Relaxed point defects in Ag2HgSnSe4 (Pmn21)

Each is one defect in a periodic cell, named by the atoms that it adds and removes. Nearby atoms may have rearranged, and its site needn't be the most stable one. Unless it was free, the lattice is the bulk crystal's, which may come from another functional.

One interstitial Sn atom (Ag12Hg6Se24Sn7, charge +3, atomic moments summing to 0.8 μB), loosely relaxed in r2SCAN:
49
Lattice="0 7.5029 -7.1014 8.4637 0 -7.1014 -8.4637 -7.5029 -7.1014" pbc="T T T"
Se 0.026 -2.314 -18.821
Se 2.142 1.184 -18.483
Ag -2.222 -1.389 -17.838
Se -0.179 -4.875 -15.273
Se -2.387 -1.037 -15.24
Se 4.163 2.198 -15.189
Se 1.87 -1.395 -15.055
Se -0.047 2.603 -15.122
Hg -4.479 -2.604 -14.487
Sn -0.457 -2.443 -14.501
Hg 4.281 4.7 -14.321
Ag 1.949 1.14 -14.178
Ag -2.227 1.44 -14.163
Sn 2.345 -3.44 -13.233
Se 0.014 -2.462 -11.879
Se -4.205 -2.634 -11.72
Se -2.211 -6.37 -11.648
Se -2.147 1.146 -11.573
Se 2.148 1.145 -11.572
Se 6.247 1.181 -11.553
Se 4.128 4.858 -11.637
Sn -4.308 -5.068 -10.981
Sn 4.176 2.486 -10.754
Hg 0.004 2.603 -10.841
Hg -0.204 -4.908 -10.692
Ag 2.285 -1.371 -10.718
Ag -6.204 -1.412 -10.552
Ag -2.194 -1.364 -10.641
Sn -4.156 2.395 -10.615
Ag 2.134 6.238 -10.609
Se -4.409 -5.166 -8.339
Se 4.121 2.407 -8.182
Hg -3.229 -2.969 -8.058
Se 2.231 -1.272 -8.097
Se -1.731 -1.004 -8.054
Se 0.048 2.679 -8.11
Se 6.309 -1.239 -8.007
Se 1.921 6.47 -8.008
Sn 0.224 -2.5 -7.184
Ag 1.999 1.201 -7.163
Ag 6.257 1.303 -7.161
Sn -0.058 5.045 -7.188
Ag -2.028 1.613 -6.983
Ag -6.701 -6.132 -6.87
Se 0.041 -2.408 -4.636
Se -4.044 -2.713 -4.542
Se 2.062 1.179 -4.544
Hg -0.083 2.682 -3.852
Ag -1.992 -1.271 -3.476

Se in place of one Ag atom (Ag11Hg6Se25Sn6, charge +1), loosely relaxed in r2SCAN:
48
Lattice="0 7.5029 -7.1014 8.4637 0 -7.1014 -8.4637 -7.5029 -7.1014" pbc="T T T"
Se -0.029 -2.375 -18.865
Se 2.066 1.177 -18.492
Ag -2.189 -1.333 -17.74
Se 4.216 2.386 -15.371
Se 0.001 -4.857 -15.21
Se 2.145 -1.22 -15.164
Se -0.009 2.628 -15.211
Se -1.986 -1.112 -15.149
Hg -3.894 -2.788 -14.401
Sn 0.07 -2.45 -14.355
Hg 4.268 4.861 -14.373
Ag 2.066 1.3 -14.273
Ag -2.234 1.517 -14.285
Se -6.913 0.838 -13.715
Se 0.09 -2.285 -11.788
Se -4.16 -2.576 -11.724
Se -2.113 1.21 -11.68
Se -2.177 -6.328 -11.637
Se 2.197 1.246 -11.647
Se 6.316 1.17 -11.582
Se 4.179 4.924 -11.646
Hg 0.021 2.701 -10.916
Sn -4.194 -4.951 -10.817
Hg -0.363 -4.628 -10.76
Sn -4.147 2.516 -10.837
Sn 4.26 2.521 -10.822
Ag -2.097 -1.275 -10.664
Ag 2.273 -1.236 -10.689
Ag -6.282 -1.48 -10.647
Ag 2.185 6.338 -10.578
Se -4.43 -5.14 -8.301
Se 4.188 2.32 -8.253
Se -0.033 2.601 -8.165
Se -2.019 -1.157 -8.06
Se 2.1 -1.223 -8.081
Se 6.416 -1.201 -8.071
Se 2.145 6.178 -7.944
Hg -4.076 -2.717 -7.389
Sn 0.037 -2.469 -7.238
Ag 1.987 1.28 -7.188
Sn -0.042 4.955 -7.223
Ag 6.371 1.32 -7.147
Ag -2.121 1.36 -7.095
Se 0.065 -2.305 -4.667
Se -4.228 -2.628 -4.649
Se 2.225 1.248 -4.572
Hg 0.037 2.613 -3.85
Ag -2.163 -1.381 -3.582

Se in place of one Hg atom (Ag12Hg5Se25Sn6, charge +2), relaxed in r2SCAN:
48
Lattice="0 7.5029 -7.1014 8.4637 0 -7.1014 -8.4637 -7.5029 -7.1014" pbc="T T T"
Se 0.041 -2.342 -18.866
Ag -2.158 -1.375 -17.757
Se 0.007 -4.98 -15.299
Se 4.217 2.363 -15.337
Se 0.019 2.657 -15.199
Se 2.08 -1.269 -15.07
Se -2.064 -1.234 -15.118
Sn -0.007 -2.6 -14.471
Hg -4.286 -2.686 -14.42
Hg 4.273 4.843 -14.373
Ag -2.057 1.334 -14.254
Ag 2.066 1.317 -14.254
Se -4.188 -2.557 -11.665
Se 4.203 -2.645 -11.679
Se 0.092 -2.53 -11.728
Se 4.191 4.914 -11.654
Se -2.157 -6.289 -11.58
Se -6.268 1.124 -11.614
Se -2.126 1.21 -11.647
Se 2.149 1.235 -11.644
Se 6.271 1.168 -11.62
Sn -4.268 -4.936 -10.762
Se -0.128 -4.724 -10.777
Sn -4.21 2.472 -10.801
Sn 4.239 2.515 -10.792
Hg 0.001 2.676 -10.786
Ag -2.053 -1.313 -10.736
Ag 2.245 -1.223 -10.652
Ag 2.106 6.217 -10.671
Ag -6.257 -1.317 -10.589
Se -4.255 -5.17 -8.208
Se 4.233 2.336 -8.219
Se -2.066 -1.185 -8.103
Se -0.006 2.621 -8.091
Se 2.056 6.306 -8.056
Se 2.092 -1.189 -8.041
Se 6.389 -1.18 -8.033
Hg -4.135 -2.692 -7.287
Sn 0.009 -2.394 -7.218
Sn -0.006 5.02 -7.238
Ag -6.443 -6.202 -7.066
Ag -2.098 1.334 -7.125
Ag 2.047 1.33 -7.11
Ag 6.419 1.33 -7.073
Se -0.036 -2.355 -4.662
Se 2.201 1.222 -4.502
Hg -0.049 2.643 -3.905
Ag -2.199 -1.327 -3.54

Ag in place of one Se atom (Ag13Hg6Se23Sn6, charge +1), loosely relaxed in r2SCAN:
48
Lattice="0 7.5029 -7.1014 8.4637 0 -7.1014 -8.4637 -7.5029 -7.1014" pbc="T T T"
Se 0.059 -2.362 -18.904
Ag -2.155 -1.349 -17.933
Se -2.076 -1.306 -15.293
Se 2.044 -1.248 -15.31
Se 4.098 2.564 -15.305
Se 0.084 -4.896 -15.203
Hg -4.313 -2.712 -14.489
Sn 0.012 -2.49 -14.373
Hg 4.126 5.098 -14.405
Ag -2.519 0.857 -13.973
Ag 2.531 0.941 -14.029
Se 0.049 -2.201 -11.804
Se -4.112 -2.624 -11.745
Se 4.176 -2.582 -11.654
Se -6.219 1.19 -11.592
Se 6.283 1.202 -11.592
Se 4.187 4.896 -11.649
Se -2.133 1.212 -11.475
Se 2.145 1.271 -11.514
Se -2.057 -6.211 -11.392
Hg 0.248 -4.713 -11.156
Sn -4.284 -4.976 -10.822
Ag -6.184 -1.359 -10.82
Sn -4.188 2.555 -10.755
Hg 0.005 2.853 -10.83
Sn 4.249 2.52 -10.74
Ag 2.038 6.125 -10.74
Ag -2.133 -1.381 -10.516
Ag 2.231 -1.226 -10.533
Ag -1.388 -4.849 -8.794
Se -4.119 -4.992 -8.22
Se 4.258 2.28 -8.163
Se -0.041 2.628 -8.122
Se 2.05 6.3 -8.107
Se 1.863 -1.218 -7.982
Se -1.987 -1.059 -7.967
Se 6.395 -1.109 -8.015
Sn -0.108 -2.847 -7.412
Hg -4.13 -2.393 -7.25
Sn -0.023 5.021 -7.266
Ag -6.313 -6.217 -7.131
Ag 2.011 1.317 -7.127
Ag -2.214 1.516 -7.086
Ag 6.496 1.39 -6.962
Se -0.095 -2.326 -4.818
Se 2.157 1.193 -4.489
Hg -0.057 2.666 -3.774
Ag -2.169 -1.333 -3.528

Ag in place of one Se atom (Ag13Hg6Se23Sn6, charge -1), relaxed in r2SCAN:
48
Lattice="0 7.5029 -7.1014 8.4637 0 -7.1014 -8.4637 -7.5029 -7.1014" pbc="T T T"
Se -0.094 -2.276 -18.859
Ag -2.271 -1.157 -17.738
Ag 1.772 0.983 -16.829
Se -0.002 2.641 -15.41
Se -0.2 -4.707 -15.276
Se 4.383 2.462 -15.21
Se -2.103 -1.086 -15.125
Se 2.135 -1.127 -15.116
Hg 4.269 4.935 -14.367
Hg -4.136 -2.641 -14.301
Sn -0.015 -2.328 -14.298
Ag -1.989 1.455 -14.177
Ag 2.112 1.69 -14.083
Hg 0.733 -5.586 -12.107
Se 0.013 -2.606 -11.8
Se 4.206 -2.732 -11.565
Se -4.16 -2.607 -11.592
Se -2.127 1.248 -11.581
Se 4.214 4.908 -11.62
Se -2.153 -6.199 -11.511
Se 2.132 1.245 -11.533
Se 6.271 1.164 -11.511
Sn -4.235 -5.031 -10.76
Ag 2.076 -1.342 -10.804
Sn -4.433 2.239 -10.762
Sn 4.214 2.516 -10.763
Hg -0.08 2.727 -10.818
Ag -1.968 -1.25 -10.738
Ag 2.169 6.246 -10.607
Ag -6.349 -1.761 -10.525
Se -4.273 -5.135 -8.164
Se 4.158 2.411 -8.186
Se -1.974 -1.238 -8.085
Se 2.099 -1.183 -8.114
Se 6.437 -1.118 -8.056
Se -0.043 2.663 -8.07
Se 2.098 6.301 -7.984
Ag -6.598 -6.141 -7.536
Sn 0.102 -2.553 -7.274
Sn -0.005 5.053 -7.219
Hg -3.976 -2.709 -7.084
Ag 1.993 1.302 -7.099
Ag -2.047 1.212 -7.022
Ag 6.264 1.346 -7.004
Se 0.047 -2.318 -4.697
Se 2.097 1.258 -4.465
Hg -0.071 2.72 -3.783
Ag -2.178 -1.405 -3.566

Ag in place of one Se atom (Ag13Hg6Se23Sn6, charge -3), relaxed in r2SCAN:
48
Lattice="0 7.5029 -7.1014 8.4637 0 -7.1014 -8.4637 -7.5029 -7.1014" pbc="T T T"
Se -0.208 -2.365 -18.885
Ag -2.309 -1.242 -17.639
Se -0.349 -4.708 -15.365
Se 0.015 2.677 -15.431
Se 4.21 2.339 -15.21
Se -2.019 -1.026 -15.086
Se 2.11 -1.301 -15.044
Hg -4.247 -2.504 -14.383
Hg 4.148 4.816 -14.433
Sn -0.054 -2.427 -14.232
Ag 1.929 1.342 -14.234
Ag -1.876 1.511 -14.03
Ag -5.664 0.472 -12.161
Hg 0.357 -5.844 -11.919
Se -4.352 -1.705 -11.901
Se -0.026 -2.712 -11.723
Se 4.214 4.873 -11.672
Se 2.213 1.199 -11.586
Se 6.364 1.227 -11.573
Se -2.337 -6.338 -11.532
Se 4.286 -2.558 -11.469
Se -1.941 1.332 -11.425
Sn -4.326 2.382 -10.785
Sn 4.271 2.494 -10.799
Hg 0.116 2.783 -10.818
Ag 2.021 -1.374 -10.73
Ag -1.986 -1.29 -10.699
Ag 2.286 6.434 -10.749
Sn -3.972 -4.508 -10.481
Ag -6.53 -1.726 -10.463
Se 4.141 2.513 -8.222
Se 1.901 6.375 -8.155
Se 2.021 -1.154 -8.06
Se 6.317 -1.196 -8.056
Se -0.032 2.636 -8.056
Se -2.127 -1.323 -8.045
Se -4.327 -5.41 -7.872
Ag -6.811 -6.052 -7.349
Sn -0.001 -2.554 -7.267
Sn -0.064 5.039 -7.241
Ag -2.12 1.201 -7.117
Hg -4.182 -2.933 -6.996
Ag 6.188 1.298 -7.018
Ag 2.03 1.356 -7.017
Se 0.148 -2.261 -4.696
Se 2.447 1.439 -4.429
Hg 0.206 2.614 -3.874
Ag -2.033 -1.291 -3.582

Ag in place of one Se atom (Ag13Hg6Se23Sn6, charge -2, atomic moments summing to 0.7 μB), relaxed in r2SCAN:
48
Lattice="0 7.5029 -7.1014 8.4637 0 -7.1014 -8.4637 -7.5029 -7.1014" pbc="T T T"
Se -0.241 -2.335 -18.852
Ag -2.363 -1.12 -17.672
Se 0.05 2.705 -15.433
Se -0.277 -4.731 -15.317
Se 4.212 2.332 -15.301
Se -2.037 -1.035 -15.091
Se 2.098 -1.238 -15.012
Hg 4.163 4.806 -14.473
Hg -4.164 -2.535 -14.346
Sn -0.049 -2.419 -14.228
Ag 1.956 1.411 -14.194
Ag -1.892 1.541 -14.113
Ag -5.682 0.29 -12.13
Hg 0.473 -5.741 -11.937
Se -0.025 -2.724 -11.721
Se -4.322 -1.937 -11.74
Se 4.213 4.879 -11.687
Se 2.197 1.206 -11.563
Se 6.287 1.185 -11.572
Se -2.26 -6.183 -11.511
Se 4.254 -2.685 -11.495
Se -1.898 1.297 -11.51
Sn -4.273 2.257 -10.862
Ag 2.031 -1.388 -10.754
Sn 4.243 2.515 -10.771
Hg 0.108 2.816 -10.821
Sn -4.21 -4.659 -10.677
Ag -1.941 -1.266 -10.654
Ag 2.284 6.34 -10.634
Ag -6.584 -1.782 -10.393
Se 4.148 2.495 -8.187
Se 2.047 -1.159 -8.081
Se -0.039 2.686 -8.065
Se -4.262 -5.249 -8.037
Se -2.074 -1.26 -8.02
Se 6.341 -1.17 -8.039
Se 1.996 6.39 -8.022
Ag -6.657 -6.008 -7.349
Sn 0.031 -2.54 -7.247
Sn -0.046 5.072 -7.211
Ag -2.121 1.27 -7.113
Ag 1.994 1.331 -7.076
Hg -4.156 -2.795 -7.046
Ag 6.218 1.311 -7
Se 0.119 -2.23 -4.67
Se 2.233 1.324 -4.46
Hg 0.036 2.628 -3.853
Ag -2.112 -1.345 -3.566

Ag in place of one Sn atom (Ag13Hg6Se24Sn5, charge -3), relaxed in r2SCAN:
48
Lattice="0 7.5029 -7.1014 8.4637 0 -7.1014 -8.4637 -7.5029 -7.1014" pbc="T T T"
Se 0.02 -2.374 -18.854
Se 2.202 1.223 -18.742
Ag -2.182 -1.308 -17.782
Se 4.261 2.43 -15.331
Se -0.027 -4.918 -15.227
Se -2.07 -1.267 -15.154
Se 2.066 -1.3 -15.152
Se -0.005 2.483 -15.14
Hg 4.005 4.968 -14.53
Hg -4.206 -2.699 -14.378
Sn 0.009 -2.537 -14.312
Ag 2.101 1.267 -14.291
Ag -2.079 1.278 -14.22
Se 0.04 -2.436 -11.767
Se -4.227 -2.634 -11.66
Se 4.221 4.894 -11.701
Se -2.171 -6.288 -11.621
Se -2.133 1.209 -11.594
Se 6.277 1.15 -11.555
Se 2.146 1.289 -11.647
Sn -4.219 -5.018 -10.765
Sn -4.202 2.5 -10.798
Sn 4.217 2.52 -10.823
Hg -0.05 2.874 -10.839
Ag -6.281 -1.265 -10.67
Ag -2.123 -1.331 -10.657
Ag 2.236 -1.236 -10.706
Hg 0.031 -4.886 -10.572
Ag 2.122 6.163 -10.648
Se -4.235 -5.144 -8.21
Se 4.181 2.357 -8.245
Se -2.036 -1.169 -8.101
Se 2.024 -1.116 -8.142
Se 6.396 -1.217 -7.971
Se -0.042 2.6 -8.048
Se 2.09 6.271 -8.007
Hg -4.036 -2.562 -7.379
Ag 0.02 -2.547 -7.283
Ag -6.408 -6.19 -7.154
Sn -0.001 4.995 -7.234
Ag -2.147 1.232 -7.09
Ag 2.016 1.262 -7.119
Ag 6.332 1.32 -7.137
Se 0.004 -2.271 -4.676
Se -4.22 -2.638 -4.604
Se 2.184 1.203 -4.481
Hg -0.032 2.62 -3.782
Ag -2.107 -1.418 -3.477

Ag in place of one Sn atom (Ag13Hg6Se24Sn5, charge -2, atomic moments summing to 0.8 μB), relaxed in r2SCAN:
48
Lattice="0 7.5029 -7.1014 8.4637 0 -7.1014 -8.4637 -7.5029 -7.1014" pbc="T T T"
Se 0.013 -2.373 -18.849
Se 2.202 1.224 -18.736
Ag -2.195 -1.316 -17.783
Se 4.252 2.411 -15.324
Se -0.011 -4.914 -15.224
Se 2.069 -1.29 -15.152
Se -2.068 -1.248 -15.154
Se 0.033 2.578 -15.163
Hg 4.088 4.949 -14.501
Hg -4.219 -2.687 -14.367
Sn 0.01 -2.532 -14.317
Ag -2.023 1.292 -14.253
Ag 2.076 1.256 -14.316
Se 0.027 -2.439 -11.767
Se -4.227 -2.633 -11.657
Se 4.238 -2.628 -11.685
Se 4.201 4.884 -11.685
Se -2.17 -6.302 -11.623
Se -2.117 1.233 -11.616
Se 6.274 1.162 -11.557
Se 2.138 1.271 -11.647
Sn -4.221 -5.021 -10.771
Sn -4.199 2.498 -10.793
Sn 4.21 2.507 -10.809
Hg -0.019 2.859 -10.825
Ag -6.284 -1.265 -10.673
Ag -2.135 -1.301 -10.681
Ag 2.191 -1.231 -10.723
Hg 0.005 -4.904 -10.622
Ag 2.121 6.189 -10.643
Se -4.216 -5.146 -8.213
Se 4.178 2.345 -8.226
Se -2.071 -1.159 -8.118
Se 2.022 -1.215 -8.145
Se -0.029 2.576 -8.053
Se 6.407 -1.219 -7.978
Se 2.077 6.268 -8.008
Hg -4.053 -2.577 -7.347
Ag -0.02 -2.492 -7.222
Ag 2.036 1.196 -7.153
Sn 0.004 4.972 -7.221
Ag -6.39 -6.191 -7.149
Ag -2.141 1.234 -7.086
Ag 6.354 1.325 -7.14
Se -0.007 -2.262 -4.646
Se 2.177 1.208 -4.502
Hg -0.035 2.629 -3.772
Ag -2.129 -1.386 -3.483

Hg in place of one Se atom (Ag12Hg7Se23Sn6, charge +2), relaxed in r2SCAN:
48
Lattice="0 7.5029 -7.1014 8.4637 0 -7.1014 -8.4637 -7.5029 -7.1014" pbc="T T T"
Se 0.022 -2.371 -18.888
Se 2.207 1.163 -18.683
Ag -2.175 -1.422 -17.828
Se 4.122 2.481 -15.339
Se 0.033 -4.918 -15.217
Se -2.048 -1.289 -15.224
Se 2.07 -1.308 -15.246
Hg -0.011 2.355 -15.208
Hg -4.27 -2.666 -14.374
Sn 0.018 -2.537 -14.335
Hg 4.281 4.952 -14.344
Ag -2.345 1.019 -14.132
Ag 2.359 0.998 -14.125
Se 0.032 -2.39 -11.75
Se -4.14 -2.611 -11.666
Se 4.167 -2.571 -11.671
Se -2.19 -6.39 -11.581
Se 6.288 1.199 -11.601
Se -2.129 1.269 -11.581
Se 2.124 1.26 -11.58
Se 4.155 4.898 -11.65
Hg -0.028 -4.957 -11.28
Sn -4.224 -4.991 -10.792
Ag -6.247 -1.37 -10.757
Sn 4.235 2.512 -10.789
Sn -4.231 2.555 -10.804
Hg -0.002 2.767 -10.774
Ag -2.101 -1.248 -10.663
Ag 2.139 -1.231 -10.627
Ag 2.161 6.292 -10.635
Se -4.198 -5.116 -8.212
Se 4.259 2.365 -8.216
Se 6.416 -1.18 -8.074
Se -0.031 2.579 -8.09
Se 2.065 -1.157 -8.029
Se -2.05 -1.126 -8.048
Se 2.057 6.292 -8.033
Hg -4.138 -2.627 -7.269
Sn 0.003 -2.372 -7.165
Ag 2.104 1.364 -7.153
Sn -0.01 4.988 -7.242
Ag -6.376 -6.2 -7.103
Ag 6.423 1.309 -7.108
Ag -2.203 1.445 -7.091
Se 0.005 -2.277 -4.611
Se 2.175 1.253 -4.522
Hg -0.026 2.66 -3.757
Ag -2.206 -1.328 -3.579

Hg in place of one Se atom (Ag12Hg7Se23Sn6, charge -2), loosely relaxed in r2SCAN:
48
Lattice="0 7.5029 -7.1014 8.4637 0 -7.1014 -8.4637 -7.5029 -7.1014" pbc="T T T"
Se 2.137 1.409 -18.72
Ag -2.109 -1.31 -18.16
Se 4.195 2.266 -15.597
Se -2.03 -1.275 -15.5
Se 1.933 -1.334 -15.462
Se -0.065 -4.942 -15.247
Se -0.071 2.505 -14.975
Hg -4.121 -2.612 -14.778
Ag 2.105 1.092 -14.478
Hg 4.346 4.593 -14.492
Sn -0.075 -2.531 -14.151
Ag -2.171 1.04 -14.164
Se -4.137 -2.777 -11.875
Se -8.258 -2.309 -11.875
Se 2.294 1.19 -11.786
Se 4.213 4.818 -11.741
Se -1.998 -6.191 -11.553
Se 3.951 -2.436 -11.562
Se -1.584 0.443 -11.624
Se 6.444 1.257 -11.643
Se -0.054 5.008 -11.63
Hg -0.299 -1.851 -11.206
Sn -3.929 2.47 -11.216
Hg -0.05 2.459 -10.984
Ag -5.93 -1.085 -10.946
Sn 4.323 2.428 -10.846
Sn -4.139 -5.079 -10.741
Ag 2.163 6.172 -10.718
Hg 0.266 -4.415 -10.639
Ag 2.233 -0.941 -10.285
Ag -2.953 -1.423 -10.088
Se 4.168 2.294 -8.27
Se -4.169 -5.054 -8.158
Se 0.027 2.609 -8.186
Se 6.384 -1.242 -8.086
Se 2.081 6.322 -8.088
Se 2.063 -1.306 -7.744
Se -2.117 -1.166 -7.696
Sn 0.032 4.994 -7.319
Ag -2.172 1.53 -7.155
Ag -6.404 -6.092 -7.128
Sn -0.067 -2.6 -7.111
Hg -4.536 -2.542 -7.098
Ag 6.33 1.294 -7.064
Ag 2 1.311 -7.049
Se 2.207 1.214 -4.45
Ag -2.288 -1.293 -3.667
Hg 0.08 2.822 -3.631

Hg in place of one Se atom (Ag12Hg7Se23Sn6, charge -4), loosely relaxed in r2SCAN:
48
Lattice="0 7.5029 -7.1014 8.4637 0 -7.1014 -8.4637 -7.5029 -7.1014" pbc="T T T"
Se -0.11 -2.626 -18.236
Ag -2.185 -1.07 -17.768
Se 4.111 2.232 -15.319
Se -0.087 2.69 -15.273
Se -2.076 -1.132 -15.105
Se 2.097 -1.075 -15.033
Se -0.058 -4.939 -14.91
Hg 4.281 4.743 -14.698
Hg -4.344 -2.478 -14.445
Sn 0 -2.405 -14.32
Ag -1.958 1.336 -14.044
Ag 1.914 1.531 -14.045
Hg -6.978 0.21 -12.437
Se 4.549 4.753 -11.871
Se -0.088 -2.101 -11.81
Se -4.23 -2.63 -11.709
Se 6.192 1.013 -11.607
Se -2.086 -6.129 -11.49
Se 4.128 -2.81 -11.538
Se -2.208 1.287 -11.491
Se 2.066 1.335 -11.451
Ag 2.467 6.132 -11.274
Hg 0.738 -4.786 -11.084
Sn -4.754 2.082 -10.896
Sn -4.263 -5.048 -10.828
Sn 4.236 2.48 -10.786
Ag 2.159 -1.262 -10.711
Ag -2.267 -1.211 -10.619
Hg -0.249 2.746 -10.553
Ag -6.265 -1.688 -10.436
Se 2.259 6.256 -8.665
Se -4.078 -4.998 -8.239
Se 4.255 2.454 -8.208
Se 6.3 -1.188 -8.092
Se -2.126 -1.16 -8.001
Se 1.995 -1.23 -8.034
Ag -6.291 -6.28 -7.904
Se -0.05 2.855 -7.928
Ag 1.99 1.371 -7.272
Sn -0.073 -2.502 -7.21
Ag -2.072 1.415 -7.146
Hg -4.259 -2.594 -7.041
Ag 6.217 1.181 -6.966
Sn 0.152 5.376 -6.907
Se 0.045 -2.328 -4.662
Se 2.087 1.248 -4.587
Ag -2.233 -1.528 -3.568
Hg -0.196 2.367 -3.474

Hg in place of one Se atom (Ag12Hg7Se23Sn6, charge -3, atomic moments summing to 0.7 μB), relaxed in r2SCAN:
48
Lattice="0 7.5029 -7.1014 8.4637 0 -7.1014 -8.4637 -7.5029 -7.1014" pbc="T T T"
Se -0.108 -2.591 -18.581
Ag -2.114 -1.077 -17.754
Se 4.162 2.277 -15.319
Se -0.075 2.669 -15.239
Se -2.052 -1.132 -15.128
Se 2.092 -1.113 -15.086
Se -0.081 -4.866 -15.03
Hg 4.215 4.763 -14.564
Hg -4.252 -2.536 -14.412
Sn 0.009 -2.391 -14.272
Ag 1.972 1.508 -14.082
Ag -1.987 1.347 -14.038
Hg -7.026 0.267 -12.448
Se -0.097 -2.116 -11.774
Se 4.511 4.803 -11.777
Se -4.224 -2.611 -11.68
Se 6.184 1.035 -11.571
Se -2.061 -6.118 -11.502
Se 4.15 -2.765 -11.542
Se -2.275 1.296 -11.49
Se 2.071 1.327 -11.483
Ag 2.404 6.124 -11.161
Hg 0.706 -4.774 -11.021
Sn -4.784 2.166 -10.874
Sn -4.226 -5.032 -10.82
Sn 4.214 2.49 -10.769
Ag 2.165 -1.247 -10.728
Hg -0.236 2.726 -10.691
Ag -2.26 -1.181 -10.592
Ag -6.338 -1.725 -10.473
Se 2.221 6.212 -8.529
Se -4.1 -5.034 -8.23
Se 4.248 2.426 -8.188
Se -2.101 -1.176 -7.99
Se 2.012 -1.216 -8.044
Se 6.346 -1.209 -8.027
Se -0.052 2.737 -8.003
Ag -6.345 -6.253 -7.915
Sn -0.045 -2.512 -7.206
Ag 2.024 1.356 -7.192
Hg -4.238 -2.605 -7.066
Ag -2.098 1.375 -7.086
Sn 0.12 5.192 -7.087
Ag 6.27 1.223 -6.981
Se 0.02 -2.312 -4.651
Se 2.111 1.234 -4.53
Hg -0.175 2.434 -3.558
Ag -2.224 -1.498 -3.507

Hg in place of one Sn atom (Ag12Hg7Se24Sn5, charge -2), relaxed in r2SCAN:
48
Lattice="0 7.5029 -7.1014 8.4637 0 -7.1014 -8.4637 -7.5029 -7.1014" pbc="T T T"
Se 0.021 -2.367 -18.865
Se 2.193 1.226 -18.727
Ag -2.163 -1.313 -17.767
Se 4.252 2.423 -15.328
Se -0.017 -4.916 -15.221
Se 2.058 -1.277 -15.151
Se -0.008 2.42 -15.196
Se -2.072 -1.249 -15.146
Hg 4.097 4.953 -14.494
Hg -4.211 -2.693 -14.392
Sn 0.003 -2.532 -14.324
Ag 2.115 1.271 -14.254
Ag -2.121 1.293 -14.201
Se 0.035 -2.403 -11.771
Se -4.244 -2.633 -11.671
Se 4.241 4.889 -11.694
Se -2.164 -6.294 -11.612
Se -2.139 1.205 -11.587
Se 6.287 1.167 -11.561
Se 2.153 1.269 -11.626
Hg -0.038 2.809 -10.855
Sn -4.218 -5.012 -10.776
Sn -4.208 2.501 -10.795
Sn 4.225 2.517 -10.811
Hg 0.013 -4.848 -10.666
Ag -6.287 -1.264 -10.667
Ag -2.143 -1.344 -10.678
Ag 2.221 -1.253 -10.697
Ag 2.174 6.185 -10.657
Se -4.256 -5.143 -8.219
Se 4.193 2.352 -8.238
Se -2.099 -1.147 -8.109
Se 2.076 -1.131 -8.121
Se -0.026 2.594 -8.072
Se 6.415 -1.207 -7.997
Se 2.084 6.268 -8.018
Hg -4.088 -2.595 -7.369
Hg 0.001 -2.592 -7.275
Sn 0.005 4.984 -7.238
Ag -6.415 -6.206 -7.137
Ag -2.128 1.276 -7.086
Ag 2.025 1.278 -7.107
Ag 6.347 1.325 -7.126
Se -4.234 -2.639 -4.608
Se 0.01 -2.283 -4.608
Se 2.179 1.212 -4.479
Hg -0.026 2.644 -3.766
Ag -2.159 -1.383 -3.51

Hg in place of one Sn atom (Ag12Hg7Se24Sn5, charge -1, atomic moments summing to 0.8 μB), relaxed in r2SCAN:
48
Lattice="0 7.5029 -7.1014 8.4637 0 -7.1014 -8.4637 -7.5029 -7.1014" pbc="T T T"
Se 0.014 -2.365 -18.858
Se 2.193 1.234 -18.722
Ag -2.18 -1.315 -17.773
Se 4.247 2.427 -15.317
Se -0.008 -4.918 -15.215
Se -2.069 -1.255 -15.153
Se 2.059 -1.275 -15.151
Se 0.005 2.446 -15.194
Hg 4.13 4.962 -14.48
Hg -4.217 -2.689 -14.378
Sn 0.006 -2.537 -14.32
Ag 2.118 1.265 -14.271
Ag -2.092 1.27 -14.22
Se 0.041 -2.41 -11.76
Se -4.243 -2.629 -11.663
Se 4.239 -2.627 -11.7
Se 4.216 4.888 -11.688
Se -2.171 -6.305 -11.621
Se -2.121 1.223 -11.596
Se 6.283 1.181 -11.566
Se 2.149 1.259 -11.63
Sn -4.222 -5.016 -10.777
Sn -4.205 2.501 -10.788
Sn 4.221 2.513 -10.802
Hg -0.007 2.801 -10.834
Hg -0.012 -4.874 -10.686
Ag -6.292 -1.257 -10.669
Ag -2.146 -1.324 -10.696
Ag 2.205 -1.244 -10.706
Ag 2.162 6.206 -10.651
Se -4.237 -5.147 -8.214
Se 4.195 2.347 -8.228
Se 2.067 -1.167 -8.124
Se -2.117 -1.137 -8.121
Se -0.017 2.583 -8.07
Se 6.426 -1.209 -8.014
Se 2.084 6.269 -8.02
Hg -4.107 -2.601 -7.365
Hg -0.055 -2.579 -7.253
Sn 0.012 4.976 -7.226
Ag -6.402 -6.207 -7.136
Ag 2.047 1.248 -7.129
Ag -2.123 1.278 -7.088
Ag 6.36 1.319 -7.134
Se 0.007 -2.281 -4.605
Se 2.169 1.22 -4.495
Hg -0.029 2.65 -3.753
Ag -2.163 -1.361 -3.518
